Relaxed structures: I4/mmm HfH2(101) on P41212 SiO2(100)

11 cells of HfH2(101) on 3 of SiO2(100), with [3-1-3] along [011]; the film is strained by +0.0% and −2.7% in the plane and +1.6% along its normal. The learned potential PET-MAD placed the film on the substrate, for up to three pairs of terminations. DFT then relaxed up to 6 Å on each side of the interface, with the rest of the substrate held and the rest of the film rigid, and the same atoms of each slab alone.

The interface (88 H, 44 Hf, 96 O and 48 Si atoms), relaxed in r2SCAN+rVV10:
276
Lattice="4.9536 6.8552 0 -9.9073 6.8552 0 0 0 43.2" pbc="T T F"
O -3.817 3.572 6.71
O 1.137 3.572 6.71
O -3.817 10.427 6.71
O -4.325 6.293 7.189
O 0.629 6.293 7.189
O -4.325 13.148 7.189
O -6.868 5.474 7.269
O -1.915 5.474 7.269
O 3.039 5.474 7.269
Si -3.462 4.84 7.472
Si 1.492 4.84 7.472
Si -5.82 6.593 7.515
Si -0.867 6.593 7.515
Si 4.087 6.593 7.515
Si -3.462 11.696 7.472
O -1.288 1.179 7.98
O -6.242 8.034 7.98
O -1.288 8.034 7.98
O -3.611 4.765 9.13
O 1.343 4.765 9.13
O -3.611 11.62 9.13
Si -1.517 1.758 9.505
Si -6.471 8.613 9.505
Si -1.517 8.613 9.505
O -3.048 2.177 9.702
O -8.001 9.032 9.702
O -3.048 9.032 9.702
O -0.561 3.012 9.789
O -5.515 9.867 9.789
O -0.561 9.867 9.789
Si -3.976 3.47 10.012
Si 0.978 3.47 10.012
Si -3.976 10.325 10.012
O -6.112 7.317 10.414
O -1.158 7.317 10.414
O 3.796 7.317 10.414
O -3.779 3.877 11.561
O 1.174 3.877 11.561
O -3.779 10.733 11.561
Si -5.918 6.855 11.957
Si -0.964 6.855 11.957
Si 3.989 6.855 11.957
O -4.385 6.405 12.167
O 0.569 6.405 12.167
O -4.385 13.261 12.167
O -6.862 5.591 12.295
O -1.908 5.591 12.295
O 3.046 5.591 12.295
Si -3.441 5.141 12.505
Si 1.512 5.141 12.505
Si -3.441 11.997 12.505
O -1.303 1.264 12.9
O -6.256 8.119 12.9
O -1.303 8.119 12.9
O -3.651 4.691 14.038
O 1.302 4.691 14.038
O -3.651 11.547 14.038
Si -1.512 1.714 14.434
Si -6.466 8.569 14.434
Si -1.513 8.569 14.434
O -3.046 2.164 14.644
O -7.999 9.019 14.644
O -3.046 9.019 14.644
O -0.569 2.978 14.772
O -5.523 9.833 14.772
O -0.569 9.833 14.772
Si -3.989 3.428 14.982
Si 0.964 3.428 14.982
Si -3.989 10.283 14.982
O -6.128 7.305 15.377
O -1.174 7.305 15.377
O 3.779 7.305 15.377
O -3.779 3.877 16.515
O 1.174 3.877 16.515
O -3.779 10.733 16.515
Si -5.918 6.855 16.91
Si -0.964 6.855 16.91
Si 3.989 6.855 16.91
O -4.385 6.405 17.12
O 0.569 6.405 17.12
O -4.385 13.261 17.12
O -6.862 5.591 17.249
O -1.908 5.591 17.249
O 3.046 5.591 17.249
Si -3.441 5.141 17.459
Si 1.512 5.141 17.459
Si -3.441 11.997 17.459
O -1.303 1.264 17.854
O -6.256 8.119 17.854
O -1.303 8.119 17.854
O -3.651 4.691 18.992
O 1.302 4.691 18.992
O -3.651 11.547 18.992
Si -1.512 1.714 19.387
Si -6.466 8.569 19.387
Si -1.513 8.569 19.387
O -3.046 2.164 19.597
O -7.999 9.019 19.597
O -3.046 9.019 19.597
O -0.569 2.978 19.725
O -5.523 9.833 19.725
O -0.569 9.833 19.725
Si -3.989 3.428 19.936
Si 0.964 3.428 19.936
Si -3.989 10.283 19.936
O 3.845 7.237 20.189
O -1.178 7.296 20.333
O -6.172 7.382 20.443
O -3.729 3.947 21.445
O 1.221 3.781 21.483
O -3.823 10.699 21.483
Si 4.093 6.754 21.697
Si -0.858 6.835 21.849
O 0.653 6.282 21.937
O -9.21 6.409 21.928
Si -5.953 6.769 21.912
O 3.185 5.456 21.971
O -6.779 5.392 22.055
O -4.379 6.483 22.081
Si 1.658 5.083 22.323
O -1.916 5.698 22.327
Si -3.456 5.196 22.436
Si -3.388 11.972 22.368
O -1.307 1.118 22.622
O -0.897 8.152 22.789
O -6.515 7.701 23.132
O -3.889 4.727 23.927
O 1.623 4.75 23.903
O -2.985 9.215 23.89
O -5.52 9.971 23.937
Si -1.44 1.897 24.006
O -0.422 3.158 23.953
O -3.61 11.711 23.961
O -3.016 2.277 24.108
Si -1.55 8.56 24.198
Si -6.426 8.723 24.351
Si -4.03 10.258 24.625
Si -3.888 3.411 24.912
Si 0.832 3.698 24.871
O -7.907 9.181 24.942
O -0.576 9.693 24.967
O -1.713 7.259 25.14
O -1.002 0.987 25.265
O -5.816 8.103 25.794
H -1.554 4.972 26.49
H -7.25 6.691 26.531
H -3.785 7.561 26.64
H -4.783 4.624 26.682
H -6.168 10.201 26.7
H -2.867 10.716 26.716
H -5.207 12.968 26.718
H -2.62 1.965 26.835
H 0.556 2.528 26.828
H 1.548 5.763 26.753
H -0.509 8.198 26.91
Hf -2.007 6.929 27.056
Hf -7.527 8.717 27.133
Hf -0.792 1.192 27.191
Hf -4.324 9.445 27.213
Hf -5.306 6.411 27.269
Hf -1.095 10.079 27.307
Hf -2.962 3.876 27.415
Hf 0.182 4.373 27.394
Hf 3.277 4.996 27.549
Hf -3.462 12.448 27.505
Hf 1.139 7.515 27.687
H -3.474 5.741 28.006
H -2.525 8.743 27.981
H -1.222 3.068 28.066
H 1.919 3.639 28.101
H -6.57 5.022 28.105
H -0.335 6.222 28.081
H -8.896 7.469 28.058
H -5.776 8.201 28.121
H 2.909 6.837 28.193
H 0.624 9.417 28.166
H -4.845 11.151 28.153
H -5.315 6.229 29.333
H -2.159 6.837 29.376
H -7.589 8.671 29.355
H -4.407 9.301 29.406
H -1.244 9.943 29.39
H -0.812 1.182 29.464
H -3.087 3.726 29.484
H 0.067 4.284 29.49
H 3.239 4.9 29.505
H -3.506 12.407 29.474
H 0.975 7.418 29.604
Hf -1.324 2.999 30.14
Hf -3.547 5.579 30.116
Hf -5.801 8.031 30.108
Hf -2.63 8.644 30.11
Hf 1.839 3.599 30.166
Hf -6.669 4.923 30.152
Hf -0.45 6.12 30.174
Hf 2.786 6.762 30.232
Hf -8.952 7.402 30.152
Hf 0.5 9.297 30.208
Hf -4.875 11.091 30.194
H 0.443 2.338 30.872
H -4.922 4.269 30.871
H -1.823 4.831 30.872
H 1.347 5.444 30.889
H -7.183 6.729 30.866
H -4.046 7.374 30.852
H -0.891 7.966 30.869
H 2.254 8.584 30.903
H -6.292 9.818 30.865
H -3.102 10.454 30.868
H -5.355 12.926 30.886
H -1.439 2.872 32.218
H 1.714 3.495 32.218
H -6.843 4.742 32.218
H -3.691 5.365 32.218
H -0.538 5.988 32.218
H 2.614 6.612 32.218
H -9.095 7.235 32.218
H -5.942 7.858 32.218
H -2.79 8.481 32.218
H 0.362 9.104 32.218
H -5.042 10.974 32.218
Hf 0.318 2.202 32.919
Hf -5.086 4.072 32.919
Hf -1.934 4.695 32.919
Hf 1.219 5.318 32.919
Hf -7.338 6.564 32.919
Hf -4.185 7.188 32.919
Hf -1.033 7.811 32.919
Hf 2.119 8.434 32.919
Hf -6.437 9.68 32.919
Hf -3.285 10.304 32.919
Hf -5.536 12.796 32.919
H -1.075 0.908 33.684
H -3.327 3.401 33.684
H -0.174 4.024 33.684
H 2.978 4.647 33.684
H -5.578 5.893 33.684
H -2.426 6.517 33.684
H 0.726 7.14 33.684
H -7.83 8.386 33.684
H -4.678 9.009 33.684
H -1.525 9.633 33.684
H -3.777 12.125 33.684
H 0.155 2.043 34.985
H -5.249 3.913 34.985
H -2.097 4.536 34.985
H 1.056 5.16 34.985
H -7.5 6.406 34.985
H -4.348 7.029 34.985
H -1.196 7.652 34.985
H 1.956 8.276 34.985
H -6.6 9.522 34.985
H -3.448 10.145 34.985
H -5.699 12.638 34.985
Hf -3.496 3.232 35.714
Hf -0.344 3.856 35.714
Hf 2.808 4.479 35.714
Hf -5.748 5.725 35.714
Hf -2.596 6.348 35.714
Hf 0.557 6.972 35.714
Hf 3.709 7.595 35.714
Hf -8 8.218 35.714
Hf -4.847 8.841 35.714
Hf -1.695 9.464 35.714
Hf -3.947 11.957 35.714
H -1.722 2.583 36.54
H 1.431 3.206 36.54
H -3.973 5.075 36.54
H -0.821 5.699 36.54
H 2.331 6.322 36.54
H -9.377 6.945 36.54
H -6.225 7.568 36.54
H -3.072 8.191 36.54
H 0.08 8.815 36.54
H -5.324 10.684 36.54
H -2.172 11.307 36.54

The strained slab of I4/mmm HfH2(101) alone (88 H and 44 Hf atoms), relaxed in r2SCAN+rVV10:
132
Lattice="4.9536 6.8552 0 -9.9073 6.8552 0 0 0 23.04" pbc="T T F"
H -2.41 2.079 6.507
H 0.743 2.702 6.507
H -4.661 4.571 6.507
H -1.509 5.194 6.507
H 1.643 5.818 6.507
H -6.913 7.064 6.507
H -3.761 7.687 6.507
H -0.608 8.31 6.507
H -6.012 10.18 6.507
H -2.86 10.803 6.507
H -5.112 13.296 6.507
Hf -0.625 1.438 7.379
Hf -2.877 3.93 7.379
Hf 0.275 4.554 7.379
Hf 3.428 5.177 7.379
Hf -8.281 5.8 7.379
Hf -5.129 6.423 7.379
Hf -1.976 7.047 7.379
Hf 1.176 7.67 7.379
Hf -7.38 8.916 7.379
Hf -4.228 9.539 7.379
Hf -1.076 10.162 7.379
H -1.118 3.25 8.065
H 2.034 3.874 8.065
H -6.522 5.12 8.065
H -3.37 5.743 8.065
H -0.218 6.366 8.065
H 2.935 6.99 8.065
H -8.774 7.613 8.065
H -5.622 8.236 8.065
H -2.469 8.859 8.065
H 0.683 9.482 8.065
H -4.721 11.352 8.065
H -0.737 1.274 9.371
H -2.989 3.767 9.371
H 0.164 4.39 9.371
H 3.316 5.014 9.371
H -5.24 6.26 9.371
H -2.088 6.883 9.371
H 1.064 7.506 9.371
H -7.492 8.753 9.371
H -4.34 9.376 9.371
H -1.187 9.999 9.371
H -3.439 12.492 9.371
Hf -1.234 3.082 10.14
Hf 1.918 3.705 10.14
Hf -6.638 4.951 10.14
Hf -3.486 5.574 10.14
Hf -0.334 6.198 10.14
Hf 2.819 6.821 10.14
Hf -8.89 7.444 10.14
Hf -5.738 8.067 10.14
Hf -2.585 8.691 10.14
Hf 0.567 9.314 10.14
Hf -4.837 11.183 10.14
H 0.524 2.4 10.844
H -4.88 4.27 10.844
H -1.727 4.893 10.844
H 1.425 5.516 10.844
H -7.131 6.763 10.844
H -3.979 7.386 10.844
H -0.827 8.009 10.844
H 2.326 8.632 10.844
H -6.231 9.879 10.844
H -3.078 10.502 10.844
H -5.33 12.995 10.844
H -1.386 2.877 12.184
H 1.766 3.501 12.184
H -6.79 4.747 12.184
H -3.638 5.37 12.184
H -0.485 5.994 12.184
H 2.667 6.617 12.184
H -9.042 7.24 12.184
H -5.889 7.863 12.184
H -2.737 8.486 12.184
H 0.415 9.11 12.184
H -4.989 10.979 12.184
Hf 0.371 2.207 12.884
Hf -5.033 4.077 12.884
Hf -1.881 4.7 12.884
Hf 1.272 5.323 12.884
Hf -7.285 6.57 12.884
Hf -4.133 7.193 12.884
Hf -0.98 7.816 12.884
Hf 2.172 8.439 12.884
Hf -6.384 9.686 12.884
Hf -3.232 10.309 12.884
Hf -5.484 12.802 12.884
H -1.022 0.913 13.649
H -3.274 3.406 13.649
H -0.121 4.029 13.649
H 3.031 4.652 13.649
H -5.525 5.899 13.649
H -2.373 6.522 13.649
H 0.779 7.145 13.649
H -7.777 8.391 13.649
H -4.625 9.015 13.649
H -1.472 9.638 13.649
H -3.724 12.131 13.649
H 0.208 2.049 14.951
H -5.196 3.918 14.951
H -2.044 4.542 14.951
H 1.109 5.165 14.951
H -7.448 6.411 14.951
H -4.295 7.034 14.951
H -1.143 7.658 14.951
H 2.009 8.281 14.951
H -6.547 9.527 14.951
H -3.395 10.15 14.951
H -5.646 12.643 14.951
Hf -3.443 3.238 15.679
Hf -0.291 3.861 15.679
Hf 2.861 4.484 15.679
Hf -5.695 5.731 15.679
Hf -2.543 6.354 15.679
Hf 0.61 6.977 15.679
Hf 3.762 7.6 15.679
Hf -7.947 8.223 15.679
Hf -4.794 8.847 15.679
Hf -1.642 9.47 15.679
Hf -3.894 11.963 15.679
H -1.669 2.588 16.505
H 1.484 3.211 16.505
H -3.92 5.081 16.505
H -0.768 5.704 16.505
H 2.384 6.327 16.505
H -9.324 6.95 16.505
H -6.172 7.574 16.505
H -3.02 8.197 16.505
H 0.133 8.82 16.505
H -5.271 10.69 16.505
H -2.119 11.313 16.505

The interface (88 H, 44 Hf, 96 O and 48 Si atoms), relaxed in r2SCAN+rVV10:
276
Lattice="4.9536 6.8552 0 -9.9073 6.8552 0 0 0 44.8" pbc="T T F"
O -6.232 7.179 6.887
O -1.278 7.179 6.887
O 3.676 7.179 6.887
Si -5.951 7.031 8.364
Si -0.997 7.031 8.364
Si 3.956 7.031 8.364
O -9.335 6.581 8.834
O -4.381 6.581 8.834
O 0.573 6.581 8.834
O -6.78 5.717 9.147
O -1.826 5.717 9.147
O 3.128 5.717 9.147
O -1.304 1.395 9.434
Si -3.35 5.606 9.439
Si 1.604 5.606 9.439
O -6.258 8.251 9.434
O -1.305 8.251 9.434
Si -3.35 12.461 9.439
O -3.793 4.533 10.487
O 1.16 4.533 10.487
O -3.793 11.389 10.487
Si -1.573 1.703 10.973
Si -6.527 8.559 10.973
Si -1.573 8.559 10.973
O -8.092 8.934 11.207
O -3.138 8.934 11.207
O 1.815 8.934 11.207
O -0.68 2.967 11.453
O -5.633 9.822 11.453
O -0.68 9.822 11.453
Si -4.078 3.332 11.563
Si 0.876 3.332 11.563
Si -4.078 10.187 11.563
O -6.164 7.269 11.886
O -1.21 7.269 11.886
O 3.744 7.269 11.886
O -3.779 3.877 13.037
O 1.174 3.877 13.037
O -3.779 10.733 13.037
Si -5.918 6.855 13.433
Si -0.964 6.855 13.433
Si 3.989 6.855 13.433
O -4.385 6.405 13.643
O 0.569 6.405 13.643
O -4.385 13.261 13.643
O -6.862 5.591 13.771
O -1.908 5.591 13.771
O 3.046 5.591 13.771
Si -3.441 5.141 13.981
Si 1.512 5.141 13.981
Si -3.441 11.997 13.981
O -1.303 1.264 14.376
O -6.256 8.119 14.376
O -1.303 8.119 14.376
O -3.651 4.691 15.514
O 1.302 4.691 15.514
O -3.651 11.547 15.514
Si -1.512 1.714 15.91
Si -6.466 8.569 15.91
Si -1.513 8.569 15.91
O -3.046 2.164 16.12
O -7.999 9.019 16.12
O -3.046 9.019 16.12
O -0.569 2.978 16.248
O -5.523 9.833 16.248
O -0.569 9.833 16.248
Si -3.989 3.428 16.458
Si 0.964 3.428 16.458
Si -3.989 10.283 16.458
O -6.128 7.305 16.853
O -1.174 7.305 16.853
O 3.779 7.305 16.853
O -3.779 3.877 17.991
O 1.174 3.877 17.991
O -3.779 10.733 17.991
Si -5.918 6.855 18.386
Si -0.964 6.855 18.386
Si 3.989 6.855 18.386
O -4.385 6.405 18.596
O 0.569 6.405 18.596
O -4.385 13.261 18.596
O -6.862 5.591 18.725
O -1.908 5.591 18.725
O 3.046 5.591 18.725
Si -3.441 5.141 18.935
Si 1.512 5.141 18.935
Si -3.441 11.997 18.935
O -1.303 1.264 19.33
O -6.256 8.119 19.33
O -1.303 8.119 19.33
O -3.651 4.691 20.468
O 1.302 4.691 20.468
O -3.651 11.547 20.468
Si -1.512 1.714 20.863
Si -6.466 8.569 20.863
Si -1.513 8.569 20.863
O -3.046 2.164 21.073
O -7.999 9.019 21.073
O -3.046 9.019 21.073
O -0.569 2.978 21.201
O -5.523 9.833 21.201
O -0.569 9.833 21.201
Si -3.989 3.428 21.411
Si 0.964 3.428 21.411
Si -3.989 10.283 21.411
O -6.087 7.392 21.898
O -1.187 7.421 21.905
O 3.784 7.399 21.945
O 1.316 3.768 22.932
O -3.728 3.862 22.938
O -3.883 10.777 22.936
O 0.805 6.333 23.035
Si -0.727 6.771 23.294
O -6.782 5.391 23.376
O -1.719 5.502 23.413
Si -5.87 6.726 23.355
O -4.29 6.376 23.5
Si 4.048 6.88 23.465
O -9.245 6.477 23.608
Si 1.623 5.135 23.713
O 3.181 5.524 23.727
Si -3.25 5.167 23.752
Si -3.36 12.021 23.821
O -1.33 1.13 24.581
O -6.407 7.568 24.612
O -0.693 7.616 24.654
O -2.758 9.02 24.952
O 0.984 4.84 25.173
O -3.208 4.781 25.326
O -5.375 9.79 25.276
O -3.452 11.534 25.382
O -0.363 10.061 25.491
Si -1.318 8.69 25.731
Si -3.834 9.976 25.663
O -7.866 9.314 25.813
Si -6.355 8.602 25.883
Si 0.912 3.542 26.11
Si -3.904 3.591 26.126
Si -1.504 1.391 26.221
O -3.004 2.256 26.397
O -0.524 2.82 26.402
O -3.707 9.586 27.28
H -4.95 6.41 27.411
O 1.058 4.26 27.59
O -4.011 4.205 27.683
H -3.074 7.27 27.863
H -1.075 4.928 28.001
H 0.052 7.962 28.025
H -1.993 10.672 27.966
H -4.412 13.01 27.99
H 2.459 5.632 28.116
H -5.599 10.079 28.116
H -6.526 6.773 28.155
H -1.754 1.84 28.378
H 1.428 2.279 28.36
Hf -5.053 8.083 28.405
Hf -1.806 8.652 28.466
Hf 3.709 6.863 28.708
Hf -0.379 3.105 28.797
Hf -5.761 5.034 28.768
Hf -2.667 5.595 28.835
Hf 0.48 6.141 28.762
Hf 1.386 9.2 28.848
Hf -3.98 11.159 28.754
Hf 2.722 3.766 28.927
Hf -8.12 7.391 28.99
H -1.285 6.902 29.434
H -0.419 9.95 29.432
H -2.188 3.731 29.505
H -7.566 5.543 29.547
H -4.443 6.399 29.487
H 1.899 7.397 29.512
H -6.662 8.729 29.523
H -3.528 9.289 29.502
H -5.727 11.878 29.521
H 0.05 1.313 29.588
H 0.917 4.398 29.722
H -3.48 2.562 30.847
H -5.737 5.082 30.794
H -2.59 5.718 30.808
H 0.561 6.3 30.788
H -4.841 8.194 30.779
H -1.68 8.82 30.767
H -3.917 11.284 30.797
H -0.354 3.205 30.87
H 3.726 6.951 30.853
H -7.972 7.556 30.936
H -7.064 10.685 30.905
Hf -4.368 6.391 31.526
Hf -1.211 7.017 31.504
Hf -3.438 9.458 31.493
Hf -0.299 10.1 31.519
Hf 0.141 1.382 31.602
Hf -2.121 3.884 31.571
Hf 1.041 4.49 31.61
Hf -7.495 5.7 31.579
Hf 1.955 7.601 31.555
Hf -6.557 8.841 31.586
Hf -5.675 11.983 31.561
H -1.63 2.064 32.275
H 1.569 2.671 32.29
H -3.883 4.566 32.265
H -0.729 5.194 32.267
H 2.462 5.788 32.272
H -9.248 6.414 32.289
H -6.109 7.022 32.272
H -2.956 7.664 32.252
H 0.185 8.292 32.267
H -5.182 10.159 32.267
H -2.054 10.748 32.263
H 0.289 1.546 33.615
H -1.963 4.038 33.615
H 1.19 4.662 33.615
H -7.367 5.908 33.615
H -4.214 6.531 33.615
H -1.062 7.154 33.615
H 2.09 7.778 33.615
H -6.466 9.024 33.615
H -3.314 9.647 33.615
H -0.161 10.27 33.615
H -5.565 12.14 33.615
Hf -1.468 2.216 34.315
Hf 1.685 2.839 34.315
Hf -3.72 4.709 34.315
Hf -0.567 5.332 34.315
Hf 2.585 5.955 34.315
Hf -9.123 6.578 34.315
Hf -5.971 7.202 34.315
Hf -2.819 7.825 34.315
Hf 0.333 8.448 34.315
Hf -5.07 10.318 34.315
Hf -1.918 10.941 34.315
H -3.227 2.887 35.08
H -0.075 3.51 35.08
H -5.479 5.38 35.08
H -2.327 6.003 35.08
H 0.826 6.626 35.08
H 3.978 7.249 35.08
H -7.731 7.872 35.08
H -4.578 8.496 35.08
H -1.426 9.119 35.08
H -6.83 10.989 35.08
H -3.678 11.612 35.08
H -1.305 2.374 36.382
H 1.847 2.998 36.382
H -3.557 4.867 36.382
H -0.404 5.49 36.382
H 2.748 6.114 36.382
H -8.961 6.737 36.382
H -5.808 7.36 36.382
H -2.656 7.983 36.382
H 0.496 8.606 36.382
H -4.908 10.476 36.382
H -1.755 11.099 36.382
Hf -0.806 0.562 37.11
Hf -3.058 3.055 37.11
Hf 0.095 3.678 37.11
Hf -5.309 5.548 37.11
Hf -2.157 6.171 37.11
Hf 0.996 6.794 37.11
Hf -7.561 8.041 37.11
Hf -4.409 8.664 37.11
Hf -1.256 9.287 37.11
Hf -6.66 11.157 37.11
Hf -3.508 11.78 37.11
H 0.572 1.835 37.936
H -4.832 3.705 37.936
H -1.68 4.328 37.936
H 1.472 4.951 37.936
H -7.084 6.198 37.936
H -3.931 6.821 37.936
H -0.779 7.444 37.936
H 2.373 8.067 37.936
H -6.183 9.314 37.936
H -3.031 9.937 37.936
H -5.282 12.43 37.936
